Relaxed structures: F-43m CdTe(110) on P63/mmc GaSe(0001)

4 cells of CdTe(110) on 10 of GaSe(0001), with [001] along [1-100]; the film is strained by +1.8% and −0.3% in the plane and −0.3% along its normal. The learned potential PET-MAD placed the film on the substrate, for up to three pairs of terminations. DFT then relaxed up to 6 Å on each side of the interface, with the rest of the substrate held and the rest of the film rigid, and the same atoms of each slab alone.

The interface (40 Cd, 60 Ga, 60 Se and 40 Te atoms), relaxed in r2SCAN+rVV10:
200
Lattice="0 6.5082 0 -18.7875 0 0 0 0 60.48" pbc="T T F"
Se -15.031 2.173 7.676
Se -11.274 2.173 7.676
Se -7.516 2.173 7.676
Se -3.759 2.173 7.676
Se -0.001 2.173 7.676
Se -16.91 5.427 7.676
Se -13.152 5.427 7.676
Se -9.395 5.427 7.676
Se -5.637 5.427 7.676
Se -1.88 5.427 7.676
Ga -16.911 1.087 8.839
Ga -13.153 1.087 8.839
Ga -9.396 1.087 8.839
Ga -5.638 1.087 8.839
Ga -1.881 1.087 8.839
Ga -15.032 4.341 8.839
Ga -11.275 4.341 8.839
Ga -7.517 4.341 8.839
Ga -3.76 4.341 8.839
Ga -0.002 4.341 8.839
Ga -16.908 1.084 11.28
Ga -13.15 1.084 11.28
Ga -9.393 1.084 11.28
Ga -5.635 1.084 11.28
Ga -1.878 1.084 11.28
Ga -15.029 4.339 11.28
Ga -11.271 4.339 11.28
Ga -7.514 4.339 11.28
Ga -3.756 4.339 11.28
Ga 0.001 4.339 11.28
Se -15.03 2.169 12.442
Se -11.273 2.169 12.442
Se -7.515 2.169 12.442
Se -3.757 2.169 12.442
Se 0 2.169 12.442
Se -16.909 5.423 12.442
Se -13.151 5.423 12.442
Se -9.394 5.423 12.442
Se -5.636 5.423 12.442
Se -1.879 5.423 12.442
Se -16.909 1.085 15.701
Se -13.151 1.085 15.701
Se -9.394 1.085 15.701
Se -5.636 1.085 15.701
Se -1.879 1.085 15.701
Se -15.03 4.339 15.701
Se -11.273 4.339 15.701
Se -7.515 4.339 15.701
Se -3.757 4.339 15.701
Se 0 4.339 15.701
Ga -15.03 2.169 16.861
Ga -11.273 2.169 16.861
Ga -7.515 2.169 16.861
Ga -3.757 2.169 16.861
Ga 0 2.169 16.861
Ga -16.909 5.423 16.861
Ga -13.151 5.423 16.861
Ga -9.394 5.423 16.861
Ga -5.636 5.423 16.861
Ga -1.879 5.423 16.861
Ga -15.03 2.169 19.294
Ga -11.273 2.169 19.294
Ga -7.515 2.169 19.294
Ga -3.757 2.169 19.294
Ga 0 2.169 19.294
Ga -16.909 5.423 19.294
Ga -13.151 5.423 19.294
Ga -9.394 5.423 19.294
Ga -5.636 5.423 19.294
Ga -1.879 5.423 19.294
Se -16.909 1.085 20.453
Se -13.151 1.085 20.453
Se -9.394 1.085 20.453
Se -5.636 1.085 20.453
Se -1.879 1.085 20.453
Se -15.03 4.339 20.453
Se -11.273 4.339 20.453
Se -7.515 4.339 20.453
Se -3.757 4.339 20.453
Se 0 4.339 20.453
Se -15.03 2.169 23.713
Se -11.273 2.169 23.713
Se -7.515 2.169 23.713
Se -3.757 2.169 23.713
Se 0 2.169 23.713
Se -16.909 5.423 23.713
Se -13.151 5.423 23.713
Se -9.394 5.423 23.713
Se -5.636 5.423 23.713
Se -1.879 5.423 23.713
Ga -16.908 1.083 24.871
Ga -13.152 1.083 24.872
Ga -9.394 1.086 24.877
Ga -5.636 1.087 24.88
Ga -1.878 1.085 24.876
Ga -15.03 4.345 24.87
Ga -11.273 4.34 24.867
Ga -7.515 4.333 24.86
Ga -3.756 4.334 24.86
Ga 0.001 4.341 24.867
Ga -16.906 1.088 27.304
Ga -13.154 1.09 27.305
Ga -9.397 1.076 27.316
Ga -5.634 1.067 27.324
Ga -1.874 1.076 27.314
Ga -7.516 4.316 27.28
Ga -3.753 4.319 27.281
Ga -18.783 4.353 27.294
Ga -15.03 4.369 27.301
Ga -11.277 4.35 27.292
Se -15.031 2.2 28.443
Se -9.379 5.401 28.447
Se -5.636 5.384 28.435
Se -18.779 2.188 28.452
Se -11.281 2.187 28.455
Se -7.519 2.161 28.478
Se -3.749 2.164 28.477
Se -16.914 5.432 28.476
Se -13.144 5.433 28.474
Se -1.892 5.405 28.452
Te -14.954 0.467 31.782
Te -10.271 0.506 31.796
Te -5.558 0.536 31.805
Te -0.849 0.498 31.794
Cd -17.286 1.784 32.517
Cd -12.623 1.789 32.516
Cd -7.923 1.812 32.496
Cd -3.193 1.81 32.5
Cd -14.954 5.545 34.19
Cd -10.254 5.553 34.183
Cd -5.561 5.56 34.178
Cd -0.866 5.55 34.185
Te -17.302 3.934 34.276
Te -12.605 3.936 34.278
Te -7.908 3.943 34.279
Te -3.212 3.943 34.28
Te -14.954 0.644 36.543
Te -10.257 0.644 36.543
Te -5.56 0.644 36.543
Te -0.863 0.644 36.543
Cd -17.303 2.24 36.544
Cd -12.606 2.24 36.544
Cd -7.909 2.24 36.544
Cd -3.212 2.24 36.544
Te -17.302 3.898 38.843
Te -12.606 3.898 38.843
Te -7.909 3.898 38.843
Te -3.212 3.898 38.843
Cd -14.954 5.494 38.844
Cd -10.257 5.494 38.844
Cd -5.561 5.494 38.844
Cd -0.864 5.494 38.844
Te -14.954 0.644 41.144
Te -10.257 0.644 41.144
Te -5.56 0.644 41.144
Te -0.863 0.644 41.144
Cd -17.303 2.24 41.144
Cd -12.606 2.24 41.144
Cd -7.909 2.24 41.144
Cd -3.212 2.24 41.144
Te -17.302 3.898 43.444
Te -12.606 3.898 43.444
Te -7.909 3.898 43.444
Te -3.212 3.898 43.444
Cd -14.954 5.494 43.444
Cd -10.257 5.494 43.444
Cd -5.561 5.494 43.444
Cd -0.864 5.494 43.444
Te -14.954 0.644 45.744
Te -10.257 0.644 45.744
Te -5.56 0.644 45.744
Te -0.863 0.644 45.744
Cd -17.303 2.24 45.744
Cd -12.606 2.24 45.744
Cd -7.909 2.24 45.744
Cd -3.212 2.24 45.744
Te -17.302 3.898 48.044
Te -12.606 3.898 48.044
Te -7.909 3.898 48.044
Te -3.212 3.898 48.044
Cd -14.954 5.494 48.044
Cd -10.257 5.494 48.044
Cd -5.561 5.494 48.044
Cd -0.864 5.494 48.044
Te -14.953 0.689 50.302
Te -10.256 0.689 50.302
Te -5.559 0.689 50.302
Te -0.863 0.689 50.302
Cd -17.3 2.297 50.414
Cd -12.603 2.297 50.414
Cd -7.906 2.297 50.414
Cd -3.209 2.297 50.414
Cd -14.955 5.022 52.033
Cd -10.258 5.022 52.033
Cd -5.561 5.022 52.033
Cd -0.864 5.022 52.033
Te -17.302 3.749 52.818
Te -12.605 3.749 52.818
Te -7.908 3.749 52.818
Te -3.211 3.749 52.818

The strained slab of F-43m CdTe(110) alone (40 Cd and 40 Te atoms), relaxed in r2SCAN+rVV10:
80
Lattice="0 6.5082 0 -18.7875 0 0 0 0 34.56" pbc="T T F"
Te -14.95 0.484 6.755
Te -10.253 0.484 6.756
Te -5.556 0.485 6.756
Te -0.859 0.485 6.756
Cd -17.298 1.763 7.538
Cd -12.602 1.762 7.539
Cd -7.905 1.764 7.537
Cd -3.208 1.762 7.54
Cd -14.951 5.547 9.161
Cd -10.254 5.547 9.161
Cd -5.557 5.547 9.161
Cd -0.861 5.547 9.162
Te -17.301 3.937 9.272
Te -12.603 3.936 9.273
Te -7.907 3.936 9.272
Te -3.21 3.936 9.273
Te -14.953 0.639 11.53
Te -10.256 0.639 11.53
Te -5.559 0.639 11.53
Te -0.862 0.639 11.53
Cd -17.301 2.235 11.53
Cd -12.604 2.235 11.53
Cd -7.908 2.235 11.53
Cd -3.211 2.235 11.53
Te -17.301 3.893 13.831
Te -12.604 3.893 13.831
Te -7.907 3.893 13.831
Te -3.211 3.893 13.831
Cd -14.953 5.489 13.831
Cd -10.256 5.489 13.831
Cd -5.559 5.489 13.831
Cd -0.862 5.489 13.831
Te -14.953 0.639 16.131
Te -10.256 0.639 16.131
Te -5.559 0.639 16.131
Te -0.862 0.639 16.131
Cd -17.301 2.235 16.131
Cd -12.604 2.235 16.131
Cd -7.908 2.235 16.131
Cd -3.211 2.235 16.131
Te -17.301 3.893 18.431
Te -12.604 3.893 18.431
Te -7.907 3.893 18.431
Te -3.211 3.893 18.431
Cd -14.953 5.489 18.431
Cd -10.256 5.489 18.431
Cd -5.559 5.489 18.431
Cd -0.862 5.489 18.431
Te -14.953 0.639 20.731
Te -10.256 0.639 20.731
Te -5.559 0.639 20.731
Te -0.862 0.639 20.731
Cd -17.301 2.235 20.731
Cd -12.604 2.235 20.731
Cd -7.908 2.235 20.731
Cd -3.211 2.235 20.731
Te -17.301 3.893 23.031
Te -12.604 3.893 23.031
Te -7.907 3.893 23.031
Te -3.211 3.893 23.031
Cd -14.953 5.489 23.031
Cd -10.256 5.489 23.031
Cd -5.559 5.489 23.031
Cd -0.862 5.489 23.031
Te -14.952 0.684 25.29
Te -10.255 0.684 25.29
Te -5.558 0.684 25.29
Te -0.861 0.684 25.29
Cd -17.298 2.293 25.4
Cd -12.601 2.293 25.4
Cd -7.905 2.293 25.4
Cd -3.208 2.293 25.4
Cd -14.953 5.017 27.02
Cd -10.256 5.017 27.02
Cd -5.559 5.017 27.02
Cd -0.863 5.017 27.02
Te -17.3 3.744 27.805
Te -12.603 3.744 27.805
Te -7.906 3.744 27.805
Te -3.21 3.744 27.805
